Relaxed surfaces of Zr3Ni2Si3 (Cmcm)

Miller indices refer to the conventional cell with roughly a = 3.9 Å, b = 9.8 Å, c = 13.1 Å. A slab's termination, or an adsorbate's site, needn't be the most stable one. Unless it was free, the lattice is the bulk crystal's, which may come from another functional.

A (010) slab (12 Ni, 18 Si and 18 Zr atoms), relaxed in r2SCAN:
48
Lattice="3.8545 0 0 0 13.0088 0 0 0 28.4119" pbc="T T F"
Zr 0 1.387 7.771
Zr 0 5.117 7.771
Si 1.927 6.996 8.001
Si 1.927 12.517 8.001
Zr 1.927 9.757 8.228
Si 1.927 3.252 8.426
Ni 0 7.79 8.835
Ni 0 11.724 8.835
Ni 1.927 1.241 9.636
Ni 1.927 5.263 9.636
Si 0 9.757 10.148
Zr 0 3.252 10.471
Si 0 0.518 10.596
Si 0 5.987 10.596
Zr 1.927 7.999 10.939
Zr 1.927 11.514 10.939
Zr 1.927 1.533 12.478
Zr 1.927 4.971 12.478
Si 0 7.044 12.824
Si 0 12.469 12.824
Zr 0 9.757 13.026
Si 0 3.252 13.377
Ni 1.927 7.598 13.88
Ni 1.927 11.915 13.88
Ni 0 1.094 14.532
Ni 0 5.41 14.532
Si 1.927 9.757 15.035
Zr 1.927 3.252 15.386
Si 1.927 0.54 15.588
Si 1.927 5.965 15.588
Zr 0 8.038 15.934
Zr 0 11.475 15.934
Zr 0 1.494 17.473
Zr 0 5.01 17.473
Si 1.927 7.022 17.816
Si 1.927 12.491 17.816
Zr 1.927 9.757 17.941
Si 1.927 3.252 18.264
Ni 0 7.746 18.776
Ni 0 11.767 18.776
Ni 1.927 1.285 19.577
Ni 1.927 5.219 19.577
Si 0 9.757 19.986
Zr 0 3.252 20.184
Si 0 0.491 20.411
Si 0 6.013 20.411
Zr 1.927 7.892 20.641
Zr 1.927 11.621 20.641

A (001) slab (4 Ni, 6 Si and 6 Zr atoms), relaxed in r2SCAN with the first 6 atoms held:
16
Lattice="3.8545 0 0 1.9272 4.9644 0 0 0 26.278" pbc="T T F"
Si 1.927 3.853 11.282
Ni 3.854 2.794 11.879
Zr 1.927 0.741 12.274
Si 3.854 1.622 14.004
Zr 1.927 3.635 14.004
Zr 1.927 0.741 15.735
Zr 3.854 1.359 7.553
Si 1.927 3.232 7.557
Zr 3.854 4.222 9.222
Ni 1.927 2.146 9.684
Si 3.854 1.099 10.221
Ni 3.854 2.759 16.167
Si 1.927 3.911 16.67
Ni 1.927 2.146 18.031
Si 3.854 1.019 18.076
Zr 3.854 4.048 18.605

A (041) slab (20 Ni, 30 Si and 30 Zr atoms), relaxed in r2SCAN:
80
Lattice="3.8545 0 0 1.9272 26.4869 0 0 0 28.7446" pbc="T T F"
Zr 1.927 16.207 7.732
Si 3.854 18.082 8.125
Si 3.854 14.4 8.342
Ni 3.854 20.253 9.098
Zr 3.854 11.765 9.157
Ni 1.927 13.844 9.385
Si 3.854 9.002 9.451
Zr 1.927 7.116 9.58
Si 1.927 21.365 9.606
Ni 3.854 16.318 9.717
Zr 3.854 23.257 9.762
Zr 1.927 18.559 10.005
Ni 1.927 9.931 10.124
Zr 1.927 3.474 10.236
Si 3.854 5.41 10.58
Si 3.854 1.681 10.805
Si 1.927 15.905 10.777
Si 1.927 12.104 11.044
Zr 1.927 25.451 11.35
Ni 3.854 7.602 11.387
Zr 3.854 13.958 11.491
Ni 1.927 1.037 11.747
Zr 3.854 20.634 11.749
Si 1.927 22.711 11.697
Ni 3.854 3.662 12.137
Si 1.927 8.49 12.2
Zr 3.854 10.526 12.159
Zr 3.854 17.2 12.424
Ni 3.854 23.575 12.505
Zr 1.927 5.776 12.586
Si 1.927 19.07 12.906
Si 1.927 3.105 13.18
Si 1.927 15.263 13.158
Si 3.854 25.756 13.345
Ni 1.927 21.32 13.665
Zr 3.854 1.159 13.837
Zr 1.927 12.624 13.847
Zr 3.854 7.856 14.235
Si 1.927 9.909 14.252
Ni 3.854 14.836 14.268
Ni 1.927 17.234 14.477
Si 3.854 22.161 14.493
Zr 1.927 24.214 14.51
Zr 3.854 4.424 14.908
Zr 3.854 19.445 14.898
Ni 3.854 10.749 15.079
Si 1.927 6.314 15.399
Si 1.927 2.478 15.565
Si 3.854 16.807 15.587
Si 3.854 12.999 15.839
Ni 1.927 8.494 16.24
Zr 3.854 26.294 16.159
Zr 1.927 14.87 16.32
Si 3.854 23.58 16.545
Ni 3.854 1.92 16.608
Zr 1.927 21.544 16.585
Ni 1.927 4.545 16.998
Si 3.854 9.358 17.048
Zr 1.927 11.436 16.996
Zr 1.927 18.112 17.253
Zr 3.854 6.619 17.395
Ni 1.927 24.468 17.357
Si 3.854 19.966 17.7
Si 3.854 3.902 17.939
Si 3.854 16.164 17.968
Si 3.854 0.173 18.165
Zr 1.927 2.109 18.508
Ni 3.854 22.139 18.621
Zr 3.854 13.511 18.74
Zr 1.927 8.812 18.983
Ni 1.927 15.751 19.028
Si 3.854 10.705 19.138
Zr 3.854 24.953 19.165
Si 1.927 23.068 19.294
Ni 3.854 18.226 19.36
Ni 1.927 11.817 19.646
Zr 1.927 20.304 19.588
Si 1.927 17.669 20.403
Si 1.927 13.988 20.62
Zr 3.854 15.863 21.012

A (130) slab (20 Ni, 30 Si and 30 Zr atoms), relaxed in r2SCAN:
80
Lattice="7.6206 0 0 0 13.0088 0 0 0 26.7732" pbc="T T F"
Si 2.275 0.534 7.806
Ni 4.471 1.116 7.841
Ni 4.471 5.389 7.841
Si 2.275 5.97 7.806
Zr 7.381 1.522 7.934
Zr 7.381 4.982 7.934
Zr 2.509 3.252 8.204
Si 5.32 3.252 8.197
Si 2.769 9.757 8.396
Si 5.803 7.068 8.702
Zr 5.446 9.757 8.725
Si 5.803 12.445 8.702
Zr 0.785 8.003 8.989
Zr 0.785 11.51 8.989
Ni 3.544 7.582 9.082
Ni 3.544 11.931 9.082
Ni 1.723 1.12 10.03
Ni 1.723 5.384 10.03
Zr 4.508 1.53 10.306
Zr 4.508 4.974 10.306
Si 7.175 0.518 10.479
Si 7.175 5.986 10.479
Zr 7.34 3.252 10.604
Si 2.48 3.252 10.941
Si 7.487 9.757 10.858
Zr 2.656 9.757 11.138
Si 2.818 7.043 11.245
Si 2.818 12.47 11.245
Zr 5.446 8.029 11.428
Zr 5.446 11.484 11.428
Ni 0.661 7.643 11.723
Ni 0.661 11.87 11.723
Ni 6.415 1.134 12.526
Ni 6.415 5.37 12.526
Zr 1.598 1.509 12.841
Zr 1.598 4.995 12.841
Si 4.263 0.528 12.976
Si 4.263 5.977 12.976
Zr 4.42 3.252 13.135
Si 7.19 3.252 13.398
Si 4.594 9.757 13.375
Zr 7.363 9.757 13.639
Si 7.521 7.032 13.798
Si 7.521 12.481 13.798
Zr 2.565 8.014 13.932
Zr 2.565 11.5 13.932
Ni 5.368 7.639 14.248
Ni 5.368 11.874 14.248
Ni 3.502 1.139 15.05
Ni 3.502 5.365 15.05
Zr 6.338 1.525 15.345
Zr 6.338 4.98 15.345
Si 1.345 0.539 15.528
Si 1.345 5.966 15.528
Zr 1.507 3.252 15.635
Si 1.682 9.757 15.832
Si 4.296 3.252 15.915
Zr 4.444 9.757 16.169
Si 4.609 7.023 16.294
Si 4.609 12.491 16.294
Zr 7.275 8.035 16.468
Zr 7.275 11.479 16.468
Ni 2.44 7.625 16.744
Ni 2.44 11.889 16.744
Ni 0.618 1.078 17.691
Ni 0.618 5.427 17.691
Zr 3.378 1.499 17.784
Zr 3.378 5.006 17.784
Zr 6.338 3.252 18.048
Si 5.98 0.564 18.071
Si 5.98 5.941 18.071
Si 1.394 3.252 18.377
Zr 1.653 9.757 18.569
Si 6.463 9.757 18.576
Zr 4.402 8.026 18.84
Zr 4.402 11.487 18.84
Ni 7.313 7.62 18.932
Ni 7.313 11.893 18.932
Si 1.888 7.039 18.967
Si 1.888 12.474 18.967
